Relaxed surfaces of HfNb3In10 (Amm2)

Miller indices refer to the conventional cell with roughly a = 3.0 Å, b = 14.3 Å, c = 14.3 Å. A slab's termination, or an adsorbate's site, needn't be the most stable one. Unless it was free, the lattice is the bulk crystal's, which may come from another functional.

A (113) slab (8 Hf, 80 In and 24 Nb atoms), relaxed in r2SCAN with the first 50 atoms held:
112
Lattice="11.7817 0 0 -3.029 20.9316 0 0 0 25.0042" pbc="T T F"
Nb 6.701 7.221 10.793
In 9.688 7.505 10.84
Nb 5.187 17.687 10.793
In 8.174 17.971 10.84
In 8.434 4.673 10.883
In 6.92 15.139 10.883
In 3.872 8.36 11.013
In 2.358 18.826 11.013
Hf 0.83 8.595 11.132
Hf -0.684 19.061 11.132
In 11.764 0.018 11.258
Nb 9.443 1.865 11.348
In 10.249 10.484 11.258
Nb 7.929 12.33 11.348
In 6.437 2.135 11.455
In 4.922 12.601 11.455
In 1.812 5.743 11.603
In 0.297 16.208 11.603
In 0.549 2.94 11.658
Nb 3.569 3.242 11.69
In -0.965 13.405 11.658
Nb 2.054 13.708 11.69
In 4.083 0.383 12.444
In 2.568 10.849 12.444
In 5.887 4.924 12.502
In 7.727 9.48 12.542
In 4.372 15.39 12.502
In 6.212 19.946 12.542
Nb 8.228 6.583 13.294
In -0.566 6.866 13.341
Nb 6.713 17.049 13.294
In -2.081 17.332 13.341
In 9.961 4.035 13.384
In 8.447 14.5 13.384
In 5.399 7.722 13.514
In 3.884 18.188 13.514
Hf 2.357 7.957 13.633
Hf 0.842 18.423 13.633
Nb 10.97 1.226 13.849
In -0.006 9.845 13.759
Nb 9.455 11.692 13.849
In -1.52 20.311 13.759
In 7.964 1.497 13.956
In 6.449 11.963 13.956
In 3.338 5.104 14.104
In 1.824 15.57 14.104
In 2.076 2.301 14.159
Nb 5.096 2.603 14.191
In 0.562 12.767 14.159
Nb 3.581 13.069 14.191
In 1.787 16.336 7.462
In 4.82 10.67 7.7
In 6.257 0.256 7.802
In 8.363 8.029 8.174
In 5.47 15.66 8.24
In 6.815 18.465 8.202
In 7.058 5.205 8.288
In 0.953 19.274 8.31
In 10.559 0.742 8.427
In 2.447 8.811 8.369
In 9.047 11.226 8.438
Nb 5.474 7.84 8.522
Nb 3.879 18.27 8.518
Hf -0.596 9.085 8.684
In 3.449 13.196 8.713
Hf -2.145 19.541 8.695
In 4.984 2.758 8.79
In 0.475 6.315 8.934
In -1.053 16.746 8.861
Nb 8.119 2.444 9.047
In 10.857 3.594 9.038
Nb 6.581 12.905 9.042
In 9.304 14.085 9.056
Nb 2.18 3.78 9.437
Nb 0.672 14.293 9.383
In 2.546 0.95 9.732
In 4.343 5.549 9.734
In 1.022 11.451 9.745
In 6.545 10.084 9.972
In 2.974 15.944 10.039
In 5.036 20.539 9.952
In 7.289 4.357 14.951
In 3.755 10.206 15.024
In 2.229 20.68 15.054
In 9.266 8.849 15.255
In 5.935 14.73 15.278
In 7.719 19.359 15.283
Nb 8.121 16.477 15.547
Nb 9.616 5.97 15.607
In 0.967 6.151 15.947
In -0.573 16.629 15.98
Nb 0.541 0.79 16.121
Hf 3.817 7.346 16.114
Nb -1.005 11.243 16.14
In -2.014 13.941 16.069
Hf 2.254 17.805 16.115
In -0.452 3.508 16.158
In 5.359 17.524 16.167
In 6.91 7.09 16.289
Nb 6.39 2.003 16.466
In 1.051 9.072 16.532
Nb 4.778 12.42 16.465
In -0.491 19.549 16.528
In 7.898 11.472 16.568
In 9.424 1.056 16.657
In 3.23 14.998 16.736
In 3.4 1.764 16.762
In 4.845 4.544 16.806
In 1.854 12.192 16.791
In 4.201 20.073 17.124
In 5.579 9.662 17.306
In 8.475 3.936 17.518

A (113) slab (8 Hf, 80 In and 24 Nb atoms), relaxed in r2SCAN with the first 59 atoms held:
112
Lattice="11.7817 0 0 -3.029 20.9316 0 0 0 25.0042" pbc="T T F"
In 8.475 3.936 6.236
In 5.579 9.662 6.448
In 4.201 20.073 6.63
In 4.845 4.544 6.949
In 3.4 1.764 6.992
In 1.854 12.192 6.963
In 3.23 14.998 7.019
In 9.424 1.056 7.097
In 1.051 9.072 7.223
In 7.898 11.472 7.186
In -0.491 19.549 7.227
Nb 6.39 2.003 7.288
Nb 4.778 12.42 7.289
In 6.91 7.09 7.465
Nb 0.541 0.79 7.633
In -0.452 3.508 7.596
Hf 3.817 7.346 7.64
Nb -1.005 11.243 7.614
In 5.359 17.524 7.587
Hf 2.254 17.805 7.639
In -2.014 13.941 7.686
In 0.967 6.151 7.807
In -0.573 16.629 7.774
Nb 9.616 5.97 8.147
Nb 8.121 16.477 8.207
In 9.266 8.849 8.5
In 5.935 14.73 8.477
In 7.719 19.359 8.472
In 3.755 10.206 8.73
In 2.229 20.68 8.7
In 7.289 4.357 8.803
In 2.076 2.301 9.595
Nb 5.096 2.603 9.563
In 0.562 12.767 9.595
Nb 3.581 13.069 9.563
In 3.338 5.104 9.65
In 1.824 15.57 9.65
In 7.964 1.497 9.799
In 6.449 11.963 9.799
Nb 10.97 1.226 9.905
Nb 9.455 11.692 9.905
In -0.006 9.845 9.995
In -1.52 20.311 9.995
Hf 2.357 7.957 10.121
Hf 0.842 18.423 10.121
In 5.399 7.722 10.24
In 3.884 18.188 10.24
In 9.961 4.035 10.37
In -0.566 6.866 10.413
In 8.447 14.5 10.37
In -2.081 17.332 10.413
Nb 8.228 6.583 10.46
Nb 6.713 17.049 10.46
In 7.727 9.48 11.212
In 6.212 19.946 11.212
In 4.083 0.383 11.31
In 5.887 4.924 11.252
In 2.568 10.849 11.31
In 4.372 15.39 11.252
In 0.508 2.896 12.121
Nb 3.492 3.259 12.072
Nb 1.98 13.716 12.073
In 1.883 5.775 12.195
In -1.013 13.363 12.163
In 0.331 16.224 12.207
Nb 9.403 1.875 12.383
In 6.395 2.16 12.366
Nb 7.884 12.351 12.399
In 4.875 12.628 12.367
In 11.739 0.002 12.569
Hf 0.87 8.597 12.582
In 10.217 10.471 12.579
Hf -0.64 19.043 12.592
In 3.896 8.338 12.792
In 2.379 18.818 12.792
In 8.442 4.704 12.873
Nb 6.699 7.261 12.919
In 6.904 15.167 12.891
Nb 5.2 17.717 12.916
In 9.722 7.507 12.961
In 8.218 17.962 12.958
In 3.006 15.926 13.724
In 6.548 10.105 13.784
In 5.041 20.557 13.803
In 2.564 0.944 14.01
In 1.042 11.444 14.004
In 4.363 5.534 14.054
Nb 2.16 3.78 14.331
Nb 0.665 14.288 14.397
Nb 8.113 2.464 14.708
In 10.844 3.61 14.712
Nb 6.564 12.926 14.727
In 9.277 14.105 14.726
In 0.496 6.327 14.827
In -1.043 16.752 14.926
In 4.961 2.765 15.022
Hf -0.567 9.093 15.077
In 3.43 13.207 15.105
Hf -2.112 19.547 15.069
Nb 5.502 7.852 15.23
Nb 3.908 18.277 15.233
In 10.565 0.76 15.359
In 2.449 8.831 15.411
In 9.043 11.243 15.361
In 7.073 5.224 15.473
In 5.478 15.682 15.542
In 0.956 19.286 15.478
In 8.372 8.053 15.585
In 6.824 18.49 15.55
In 6.269 0.259 15.961
In 4.838 10.669 16.075
In 1.808 16.347 16.292

A (113) slab with H added as an adsorbate (1 H, 8 Hf, 80 In and 24 Nb atoms), relaxed in r2SCAN with the first 59 atoms held:
113
Lattice="11.7817 0 0 -3.029 20.9316 0 0 0 25.0042" pbc="T T F"
In 8.475 3.936 6.236
In 5.579 9.662 6.448
In 4.201 20.073 6.63
In 4.845 4.544 6.949
In 3.4 1.764 6.992
In 1.854 12.192 6.963
In 3.23 14.998 7.019
In 9.424 1.056 7.097
In 1.051 9.072 7.223
In 7.898 11.472 7.186
In -0.491 19.549 7.227
Nb 6.39 2.003 7.288
Nb 4.778 12.42 7.289
In 6.91 7.09 7.465
Nb 0.541 0.79 7.633
In -0.452 3.508 7.596
Hf 3.817 7.346 7.64
Nb -1.005 11.243 7.614
In 5.359 17.524 7.587
Hf 2.254 17.805 7.639
In -2.014 13.941 7.686
In 0.967 6.151 7.807
In -0.573 16.629 7.774
Nb 9.616 5.97 8.147
Nb 8.121 16.477 8.207
In 9.266 8.849 8.5
In 5.935 14.73 8.477
In 7.719 19.359 8.472
In 3.755 10.206 8.73
In 2.229 20.68 8.7
In 7.289 4.357 8.803
In 2.076 2.301 9.595
Nb 5.096 2.603 9.563
In 0.562 12.767 9.595
Nb 3.581 13.069 9.563
In 3.338 5.104 9.65
In 1.824 15.57 9.65
In 7.964 1.497 9.799
In 6.449 11.963 9.799
Nb 10.97 1.226 9.905
Nb 9.455 11.692 9.905
In -0.006 9.845 9.995
In -1.52 20.311 9.995
Hf 2.357 7.957 10.121
Hf 0.842 18.423 10.121
In 5.399 7.722 10.24
In 3.884 18.188 10.24
In 9.961 4.035 10.37
In -0.566 6.866 10.413
In 8.447 14.5 10.37
In -2.081 17.332 10.413
Nb 8.228 6.583 10.46
Nb 6.713 17.049 10.46
In 7.727 9.48 11.212
In 6.212 19.946 11.212
In 4.083 0.383 11.31
In 5.887 4.924 11.252
In 2.568 10.849 11.31
In 4.372 15.39 11.252
In 0.504 2.895 12.122
Nb 3.489 3.264 12.067
Nb 1.979 13.716 12.07
In 1.879 5.777 12.196
In -1.016 13.362 12.156
In 0.334 16.228 12.189
Nb 9.398 1.876 12.387
In 6.387 2.165 12.366
Nb 7.88 12.351 12.398
In 4.876 12.63 12.361
In 11.741 0 12.575
Hf 0.869 8.598 12.581
In 10.215 10.472 12.578
Hf -0.635 19.049 12.634
In 2.41 18.812 12.724
In 3.894 8.338 12.79
In 8.437 4.707 12.87
Nb 6.696 7.263 12.92
In 6.907 15.174 12.895
Nb 5.198 17.721 12.922
In 9.721 7.508 12.963
In 8.208 17.967 12.968
In 2.991 15.935 13.718
In 6.544 10.108 13.785
In 5.007 20.567 13.793
In 2.572 0.958 13.979
In 1.039 11.447 14
In 4.36 5.536 14.054
Nb 2.156 3.784 14.331
Nb 0.657 14.292 14.385
Nb 8.096 2.476 14.707
In 10.835 3.619 14.71
Nb 6.551 12.926 14.726
In 9.265 14.115 14.717
In 0.493 6.334 14.829
In -1.075 16.753 14.853
In 4.946 2.769 15.033
Hf -0.569 9.099 15.076
In 3.421 13.213 15.089
Nb 5.496 7.858 15.231
Nb 3.853 18.298 15.231
Hf -2.138 19.582 15.166
In 10.526 0.776 15.346
In 2.451 8.835 15.407
In 9.039 11.256 15.355
In 0.933 19.318 15.405
In 7.069 5.235 15.473
In 5.459 15.697 15.532
In 8.368 8.062 15.586
In 6.781 18.509 15.559
In 6.261 0.271 15.97
In 4.839 10.68 16.078
In 1.749 16.377 16.258
H -0.744 19.628 16.54

A (113) slab with H added as an adsorbate (1 H, 8 Hf, 80 In and 24 Nb atoms), relaxed in r2SCAN with the first 59 atoms held:
113
Lattice="11.7817 0 0 -3.029 20.9316 0 0 0 25.0042" pbc="T T F"
In 1.787 16.336 6.212
In 4.82 10.67 6.45
In 6.257 0.256 6.552
In 8.363 8.029 6.924
In 7.058 5.205 7.038
In 5.47 15.66 6.99
In 6.815 18.465 6.952
In 2.447 8.811 7.119
In 0.953 19.274 7.06
In 10.559 0.742 7.177
In 9.047 11.226 7.188
Nb 5.474 7.84 7.272
Nb 3.879 18.27 7.268
Hf -0.596 9.085 7.434
Hf -2.145 19.541 7.445
In 4.984 2.758 7.54
In 3.449 13.196 7.463
In -1.053 16.746 7.611
In 0.475 6.315 7.684
Nb 8.119 2.444 7.797
In 10.857 3.594 7.788
Nb 6.581 12.905 7.792
In 9.304 14.085 7.806
Nb 0.672 14.293 8.133
Nb 2.18 3.78 8.187
In 2.546 0.95 8.482
In 4.343 5.549 8.484
In 1.022 11.451 8.495
In 6.545 10.084 8.722
In 5.036 20.539 8.702
In 2.974 15.944 8.789
Nb 6.701 7.221 9.543
Nb 5.187 17.687 9.543
In 8.434 4.673 9.633
In 9.688 7.505 9.59
In 6.92 15.139 9.633
In 8.174 17.971 9.59
In 3.872 8.36 9.763
In 2.358 18.826 9.763
Hf 0.83 8.595 9.882
Hf -0.684 19.061 9.882
In 11.764 0.018 10.008
In 10.249 10.484 10.008
Nb 9.443 1.865 10.098
Nb 7.929 12.33 10.098
In 6.437 2.135 10.205
In 4.922 12.601 10.205
In 0.549 2.94 10.408
Nb 3.569 3.242 10.44
In 1.812 5.743 10.353
In -0.965 13.405 10.408
Nb 2.054 13.708 10.44
In 0.297 16.208 10.353
In 4.083 0.383 11.194
In 2.568 10.849 11.194
In 5.887 4.924 11.252
In 7.727 9.48 11.292
In 4.372 15.39 11.252
In 6.212 19.946 11.292
Nb 8.303 6.56 12.064
Nb 6.768 17.017 12.06
In -2.072 17.378 12.095
In 9.955 3.997 12.202
In -0.519 6.889 12.157
In 8.376 14.447 12.18
Hf 2.331 7.964 12.34
Hf 0.788 18.453 12.344
In 5.444 7.677 12.393
In 3.897 18.137 12.401
In 0 9.866 12.505
In -1.538 20.329 12.498
Nb 11.006 1.243 12.583
Nb 9.453 11.683 12.573
In 7.975 1.468 12.762
In 6.424 11.951 12.751
In 2.063 2.337 12.917
Nb 5.118 2.568 12.894
In 3.389 5.109 12.92
In 0.533 12.813 12.92
Nb 3.613 13.024 12.898
In 1.847 15.583 12.916
In 7.285 4.352 13.699
In 3.734 10.178 13.778
In 2.218 20.667 13.79
In 9.269 8.842 14.003
In 5.911 14.735 14.05
In 7.704 19.359 14.032
Nb 8.133 16.461 14.302
Nb 9.636 5.96 14.388
In -0.607 16.625 14.635
In 0.997 6.138 14.733
In -1.999 13.935 14.819
Nb 0.591 0.769 14.885
In -0.404 3.495 14.946
Hf 3.811 7.34 14.89
Nb -1.01 11.235 14.88
In 5.387 17.499 15.018
Hf 2.222 17.828 14.952
In 6.945 7.059 15.121
Nb 6.402 1.981 15.204
Nb 4.763 12.397 15.208
In 1.025 9.058 15.278
In 7.91 11.464 15.328
In -0.454 19.514 15.322
In 9.482 1.053 15.415
In 3.427 1.752 15.496
In 1.851 12.185 15.512
In 3.239 14.979 15.539
In 4.877 4.525 15.594
In 4.249 20.09 15.817
In 5.596 9.647 16.042
In 8.481 3.913 16.266
H 1.334 18.936 16.274

A (113) slab with H added as an adsorbate (1 H, 8 Hf, 80 In and 24 Nb atoms), relaxed in r2SCAN with the first 59 atoms held:
113
Lattice="11.7817 0 0 -3.029 20.9316 0 0 0 25.0042" pbc="T T F"
In 1.787 16.336 6.212
In 4.82 10.67 6.45
In 6.257 0.256 6.552
In 8.363 8.029 6.924
In 7.058 5.205 7.038
In 5.47 15.66 6.99
In 6.815 18.465 6.952
In 2.447 8.811 7.119
In 0.953 19.274 7.06
In 10.559 0.742 7.177
In 9.047 11.226 7.188
Nb 5.474 7.84 7.272
Nb 3.879 18.27 7.268
Hf -0.596 9.085 7.434
Hf -2.145 19.541 7.445
In 4.984 2.758 7.54
In 3.449 13.196 7.463
In -1.053 16.746 7.611
In 0.475 6.315 7.684
Nb 8.119 2.444 7.797
In 10.857 3.594 7.788
Nb 6.581 12.905 7.792
In 9.304 14.085 7.806
Nb 0.672 14.293 8.133
Nb 2.18 3.78 8.187
In 2.546 0.95 8.482
In 4.343 5.549 8.484
In 1.022 11.451 8.495
In 6.545 10.084 8.722
In 5.036 20.539 8.702
In 2.974 15.944 8.789
Nb 6.701 7.221 9.543
Nb 5.187 17.687 9.543
In 8.434 4.673 9.633
In 9.688 7.505 9.59
In 6.92 15.139 9.633
In 8.174 17.971 9.59
In 3.872 8.36 9.763
In 2.358 18.826 9.763
Hf 0.83 8.595 9.882
Hf -0.684 19.061 9.882
In 11.764 0.018 10.008
In 10.249 10.484 10.008
Nb 9.443 1.865 10.098
Nb 7.929 12.33 10.098
In 6.437 2.135 10.205
In 4.922 12.601 10.205
In 0.549 2.94 10.408
Nb 3.569 3.242 10.44
In 1.812 5.743 10.353
In -0.965 13.405 10.408
Nb 2.054 13.708 10.44
In 0.297 16.208 10.353
In 4.083 0.383 11.194
In 2.568 10.849 11.194
In 5.887 4.924 11.252
In 7.727 9.48 11.292
In 4.372 15.39 11.252
In 6.212 19.946 11.292
In 9.92 4.019 12.131
Nb 8.293 6.56 12.066
Nb 6.777 17.016 12.064
In -2.056 17.371 12.124
In -0.523 6.885 12.161
In 8.377 14.445 12.179
Hf 2.328 7.961 12.341
Hf 0.805 18.443 12.319
In 5.44 7.677 12.394
In 3.909 18.139 12.39
In -0.005 9.858 12.503
In -1.538 20.334 12.515
Nb 11.014 1.285 12.616
Nb 9.453 11.68 12.571
In 7.98 1.477 12.769
In 6.421 11.952 12.757
In 2.071 2.35 12.897
Nb 5.119 2.56 12.893
In 3.391 5.11 12.916
In 0.534 12.799 12.916
Nb 3.602 13.027 12.9
In 1.849 15.588 12.901
In 7.275 4.349 13.706
In 3.729 10.175 13.781
In 2.26 20.642 13.769
In 9.268 8.832 14.006
In 5.907 14.732 14.059
In 7.733 19.363 14.069
Nb 8.135 16.435 14.308
Nb 9.625 5.943 14.399
In 0.987 6.133 14.729
In -0.586 16.619 14.724
In 9.75 13.921 14.829
Nb 0.588 0.843 14.922
In 11.207 3.513 14.867
Hf 3.796 7.324 14.892
Nb -1.009 11.236 14.877
Hf 2.21 17.81 14.883
In 5.406 17.521 14.987
In 6.934 7.058 15.121
Nb 6.376 1.971 15.209
Nb 4.752 12.397 15.209
In -0.467 19.548 15.243
In 1.015 9.055 15.281
In 7.907 11.433 15.33
In 9.437 0.982 15.438
In 3.453 1.691 15.465
In 1.842 12.176 15.518
In 3.22 14.987 15.527
In 4.853 4.511 15.603
H 0.745 2.442 15.925
In 4.214 20.044 15.872
In 5.578 9.645 16.055
In 8.428 3.88 16.283

A (113) slab with N added as an adsorbate (8 Hf, 80 In, 1 N and 24 Nb atoms), relaxed in r2SCAN with the first 59 atoms held:
113
Lattice="11.7817 0 0 -3.029 20.9316 0 0 0 25.0042" pbc="T T F"
In 1.787 16.336 6.212
In 4.82 10.67 6.45
In 6.257 0.256 6.552
In 8.363 8.029 6.924
In 7.058 5.205 7.038
In 5.47 15.66 6.99
In 6.815 18.465 6.952
In 2.447 8.811 7.119
In 0.953 19.274 7.06
In 10.559 0.742 7.177
In 9.047 11.226 7.188
Nb 5.474 7.84 7.272
Nb 3.879 18.27 7.268
Hf -0.596 9.085 7.434
Hf -2.145 19.541 7.445
In 4.984 2.758 7.54
In 3.449 13.196 7.463
In -1.053 16.746 7.611
In 0.475 6.315 7.684
Nb 8.119 2.444 7.797
In 10.857 3.594 7.788
Nb 6.581 12.905 7.792
In 9.304 14.085 7.806
Nb 0.672 14.293 8.133
Nb 2.18 3.78 8.187
In 2.546 0.95 8.482
In 4.343 5.549 8.484
In 1.022 11.451 8.495
In 6.545 10.084 8.722
In 5.036 20.539 8.702
In 2.974 15.944 8.789
Nb 6.701 7.221 9.543
Nb 5.187 17.687 9.543
In 8.434 4.673 9.633
In 9.688 7.505 9.59
In 6.92 15.139 9.633
In 8.174 17.971 9.59
In 3.872 8.36 9.763
In 2.358 18.826 9.763
Hf 0.83 8.595 9.882
Hf -0.684 19.061 9.882
In 11.764 0.018 10.008
In 10.249 10.484 10.008
Nb 9.443 1.865 10.098
Nb 7.929 12.33 10.098
In 6.437 2.135 10.205
In 4.922 12.601 10.205
In 0.549 2.94 10.408
Nb 3.569 3.242 10.44
In 1.812 5.743 10.353
In -0.965 13.405 10.408
Nb 2.054 13.708 10.44
In 0.297 16.208 10.353
In 4.083 0.383 11.194
In 2.568 10.849 11.194
In 5.887 4.924 11.252
In 7.727 9.48 11.292
In 4.372 15.39 11.252
In 6.212 19.946 11.292
Nb 8.292 6.561 12.063
Nb 6.782 17.009 12.059
In -2.064 17.409 12.059
In 9.948 4.02 12.197
In -0.526 6.888 12.161
In 8.403 14.459 12.168
Hf 2.323 7.96 12.335
In 5.434 7.673 12.394
In 3.93 18.125 12.366
Hf 0.812 18.452 12.445
In -0.004 9.864 12.505
In -1.525 20.373 12.505
Nb 10.969 1.27 12.561
Nb 9.446 11.67 12.577
In 7.982 1.502 12.763
In 6.43 11.956 12.762
In 2.038 2.374 12.922
Nb 5.111 2.577 12.894
In 3.387 5.116 12.913
In 0.494 12.821 12.943
Nb 3.623 13.011 12.894
In 1.881 15.518 12.932
In 7.273 4.356 13.709
In 2.441 20.682 13.706
In 3.738 10.163 13.766
In 7.691 19.394 13.926
In 9.257 8.827 13.989
In 5.965 14.729 14.116
Nb 8.23 16.474 14.301
Nb 9.606 5.965 14.394
In -0.557 16.319 14.568
N 0.633 18.343 14.57
In 0.98 6.133 14.733
Nb 0.495 0.826 14.85
Hf 3.785 7.328 14.894
Nb -1.038 11.191 14.882
In 9.525 13.834 14.933
In -0.479 3.516 14.963
In 5.546 17.548 14.977
Hf 2.46 17.76 14.964
In 6.916 7.053 15.131
Nb 6.369 1.982 15.222
Nb 4.762 12.353 15.217
In 1.033 9.056 15.269
In 7.87 11.319 15.347
In 3.419 1.601 15.431
In 9.413 1.048 15.455
In 1.837 12.17 15.5
In -1.115 19.364 15.469
In 4.835 4.494 15.574
In 3.301 14.903 15.594
In 4.22 20.058 15.971
In 5.53 9.607 16.08
In 8.433 3.926 16.294

A (113) slab with N added as an adsorbate (8 Hf, 80 In, 1 N and 24 Nb atoms), relaxed in r2SCAN with the first 59 atoms held:
113
Lattice="11.7817 0 0 -3.029 20.9316 0 0 0 25.0042" pbc="T T F"
In 8.475 3.936 6.236
In 5.579 9.662 6.448
In 4.201 20.073 6.63
In 4.845 4.544 6.949
In 3.4 1.764 6.992
In 1.854 12.192 6.963
In 3.23 14.998 7.019
In 9.424 1.056 7.097
In 1.051 9.072 7.223
In 7.898 11.472 7.186
In -0.491 19.549 7.227
Nb 6.39 2.003 7.288
Nb 4.778 12.42 7.289
In 6.91 7.09 7.465
Nb 0.541 0.79 7.633
In -0.452 3.508 7.596
Hf 3.817 7.346 7.64
Nb -1.005 11.243 7.614
In 5.359 17.524 7.587
Hf 2.254 17.805 7.639
In -2.014 13.941 7.686
In 0.967 6.151 7.807
In -0.573 16.629 7.774
Nb 9.616 5.97 8.147
Nb 8.121 16.477 8.207
In 9.266 8.849 8.5
In 5.935 14.73 8.477
In 7.719 19.359 8.472
In 3.755 10.206 8.73
In 2.229 20.68 8.7
In 7.289 4.357 8.803
In 2.076 2.301 9.595
Nb 5.096 2.603 9.563
In 0.562 12.767 9.595
Nb 3.581 13.069 9.563
In 3.338 5.104 9.65
In 1.824 15.57 9.65
In 7.964 1.497 9.799
In 6.449 11.963 9.799
Nb 10.97 1.226 9.905
Nb 9.455 11.692 9.905
In -0.006 9.845 9.995
In -1.52 20.311 9.995
Hf 2.357 7.957 10.121
Hf 0.842 18.423 10.121
In 5.399 7.722 10.24
In 3.884 18.188 10.24
In 9.961 4.035 10.37
In -0.566 6.866 10.413
In 8.447 14.5 10.37
In -2.081 17.332 10.413
Nb 8.228 6.583 10.46
Nb 6.713 17.049 10.46
In 7.727 9.48 11.212
In 6.212 19.946 11.212
In 4.083 0.383 11.31
In 5.887 4.924 11.252
In 2.568 10.849 11.31
In 4.372 15.39 11.252
In 0.501 2.903 12.137
Nb 3.478 3.272 12.059
In -1.011 13.373 12.143
Nb 1.989 13.706 12.066
In 1.85 5.818 12.246
In 0.344 16.24 12.195
Nb 9.4 1.869 12.391
In 6.381 2.153 12.362
Nb 7.891 12.349 12.395
In 4.875 12.623 12.388
In 11.738 0.007 12.57
Hf 0.883 8.637 12.646
In 10.219 10.481 12.589
Hf -0.634 19.057 12.593
In 3.946 8.38 12.744
In 2.383 18.81 12.79
In 8.428 4.695 12.894
Nb 6.723 7.24 12.904
In 6.906 15.171 12.887
Nb 5.195 17.72 12.914
In 9.727 7.493 12.973
In 8.215 17.973 12.961
In 3.019 15.914 13.732
In 5.044 20.541 13.801
In 4.441 5.486 13.902
In 6.619 10.098 13.872
In 2.549 0.963 14.01
In 1.015 11.575 14.162
Nb 2.197 3.778 14.326
Nb 0.619 14.356 14.373
N 1.092 9.381 14.558
Nb 8.047 2.408 14.718
In 10.747 3.579 14.682
Nb 6.641 12.949 14.707
In 9.311 14.131 14.719
In 0.171 6.164 14.89
In -1.047 16.788 14.916
In 4.937 2.745 15.038
Hf -2.113 19.563 15.07
Nb 5.428 7.828 15.168
Hf -0.735 9.035 15.219
In 3.437 13.261 15.152
Nb 3.907 18.272 15.234
In 10.547 0.752 15.37
In 9.067 11.286 15.414
In 7.009 5.145 15.511
In 0.971 19.316 15.458
In 8.266 7.911 15.622
In 4.277 10.511 15.613
In 5.504 15.664 15.554
In 6.82 18.478 15.562
In 2.518 7.83 15.698
In 6.309 0.252 15.984
In 1.79 16.371 16.279

A (113) slab (8 Hf, 80 In and 24 Nb atoms), relaxed in r2SCAN with the first 59 atoms held:
112
Lattice="11.7817 0 0 -3.029 20.9316 0 0 0 25.0042" pbc="T T F"
In 1.787 16.336 6.212
In 4.82 10.67 6.45
In 6.257 0.256 6.552
In 8.363 8.029 6.924
In 7.058 5.205 7.038
In 5.47 15.66 6.99
In 6.815 18.465 6.952
In 2.447 8.811 7.119
In 0.953 19.274 7.06
In 10.559 0.742 7.177
In 9.047 11.226 7.188
Nb 5.474 7.84 7.272
Nb 3.879 18.27 7.268
Hf -0.596 9.085 7.434
Hf -2.145 19.541 7.445
In 4.984 2.758 7.54
In 3.449 13.196 7.463
In -1.053 16.746 7.611
In 0.475 6.315 7.684
Nb 8.119 2.444 7.797
In 10.857 3.594 7.788
Nb 6.581 12.905 7.792
In 9.304 14.085 7.806
Nb 0.672 14.293 8.133
Nb 2.18 3.78 8.187
In 2.546 0.95 8.482
In 4.343 5.549 8.484
In 1.022 11.451 8.495
In 6.545 10.084 8.722
In 5.036 20.539 8.702
In 2.974 15.944 8.789
Nb 6.701 7.221 9.543
Nb 5.187 17.687 9.543
In 8.434 4.673 9.633
In 9.688 7.505 9.59
In 6.92 15.139 9.633
In 8.174 17.971 9.59
In 3.872 8.36 9.763
In 2.358 18.826 9.763
Hf 0.83 8.595 9.882
Hf -0.684 19.061 9.882
In 11.764 0.018 10.008
In 10.249 10.484 10.008
Nb 9.443 1.865 10.098
Nb 7.929 12.33 10.098
In 6.437 2.135 10.205
In 4.922 12.601 10.205
In 0.549 2.94 10.408
Nb 3.569 3.242 10.44
In 1.812 5.743 10.353
In -0.965 13.405 10.408
Nb 2.054 13.708 10.44
In 0.297 16.208 10.353
In 4.083 0.383 11.194
In 2.568 10.849 11.194
In 5.887 4.924 11.252
In 7.727 9.48 11.292
In 4.372 15.39 11.252
In 6.212 19.946 11.292
Nb 8.297 6.561 12.065
Nb 6.777 17.016 12.065
In -2.052 17.369 12.123
In 9.946 4 12.203
In -0.522 6.885 12.16
In 8.383 14.452 12.181
Hf 2.33 7.964 12.34
Hf 0.806 18.444 12.324
In 5.441 7.676 12.392
In 3.909 18.145 12.389
In -0.004 9.86 12.505
In -1.53 20.333 12.508
Nb 10.994 1.244 12.582
Nb 9.457 11.686 12.572
In 7.967 1.475 12.768
In 6.426 11.957 12.754
In 2.047 2.353 12.91
Nb 5.111 2.564 12.896
In 3.39 5.113 12.92
In 0.536 12.801 12.915
Nb 3.605 13.029 12.899
In 1.846 15.585 12.9
In 7.272 4.357 13.705
In 3.737 10.181 13.778
In 2.226 20.657 13.797
In 9.266 8.845 14.003
In 7.719 19.36 14.041
In 5.916 14.735 14.058
Nb 8.133 16.461 14.315
Nb 9.621 5.964 14.39
In 0.991 6.14 14.74
In -0.572 16.625 14.736
In 9.761 13.931 14.829
Nb 0.551 0.801 14.87
Hf 3.806 7.343 14.891
Nb -1.008 11.241 14.88
Hf 2.224 17.804 14.876
In -0.444 3.507 14.956
In 5.392 17.515 15
In 6.934 7.069 15.124
Nb 6.377 1.984 15.212
Nb 4.76 12.402 15.21
In 1.028 9.062 15.279
In 7.908 11.451 15.331
In -0.499 19.55 15.261
In 9.441 1.03 15.43
In 3.401 1.756 15.482
In 1.848 12.182 15.518
In 3.229 14.987 15.519
In 4.86 4.527 15.601
In 4.201 20.061 15.879
In 5.58 9.656 16.06
In 8.456 3.909 16.274

A (011) slab (1 Hf, 10 In and 3 Nb atoms), relaxed in r2SCAN with the first 7 atoms held:
14
Lattice="2.999 0 0 0 10.1406 0 0 0 24.4854" pbc="T T F"
In 0 0.253 6.18
In 0 7.507 6.925
Nb 1.499 1.794 8.164
In 0 4.405 8.269
In 0 9.517 9.18
Nb 1.499 6.895 9.481
In 0 2.129 10.668
In 0 5.111 11.347
In 0 8.084 11.836
Nb 1.499 3.222 13.07
In 0 0.698 13.723
In 0 5.645 14.391
Hf 1.499 8.284 14.389
In 0 2.951 15.83

A (011) slab (1 Hf, 10 In and 3 Nb atoms), relaxed in r2SCAN with the first 7 atoms held:
14
Lattice="2.999 0 0 0 10.1406 0 0 0 24.4854" pbc="T T F"
In 0 2.948 6.162
In 0 5.641 7.615
Hf 1.499 8.286 7.558
In 0 0.692 8.261
Nb 1.499 3.217 8.923
In 0 8.05 10.103
In 0 5.089 10.674
In 0 2.074 11.203
Nb 1.499 6.821 12.602
In 0 9.489 12.777
Nb 1.499 1.757 13.744
In 0 4.349 13.701
In 0 7.521 15.097
In 0 0.284 15.768
